Relaxed structures: P63/mmc K3Sb(0001) on P63/mmc MoSe2(0001)

1 cell of K3Sb(0001) on 3 of MoSe2(0001), with [2-1-10] along [1-100]; the film is strained by −4.9% and −4.9% in the plane and +1.8% along its normal. The learned potential PET-MAD placed the film on the substrate, for up to three pairs of terminations. DFT then relaxed up to 6 Å on each side of the interface, with the rest of the substrate held and the rest of the film rigid, and the same atoms of each slab alone.

The strained slab of P63/mmc K3Sb(0001) alone (15 K and 5 Sb atoms), relaxed in r2SCAN+rVV10:
20
Lattice="0 5.733 0 -4.9649 -2.8665 0 0 0 40.32" pbc="T T F"
K -0.11 -0.017 7.397
Sb -3.421 -0.025 9.225
K -1.765 2.839 9.308
K -0.113 -0.02 11.054
K -3.417 0 12.898
Sb -0.108 0.001 14.709
K -1.763 2.868 14.708
K -3.417 -0.001 16.517
K -0.107 -0.002 18.344
K -1.763 2.865 20.15
Sb -3.416 -0.001 20.152
K -0.107 0 21.96
K -3.417 0 23.788
Sb -0.108 0.001 25.599
K -1.763 2.868 25.598
K -3.417 -0.001 27.407
K -0.101 0 29.26
K -1.756 2.869 31.023
Sb -3.413 0.001 31.095
K -0.106 0.007 32.923
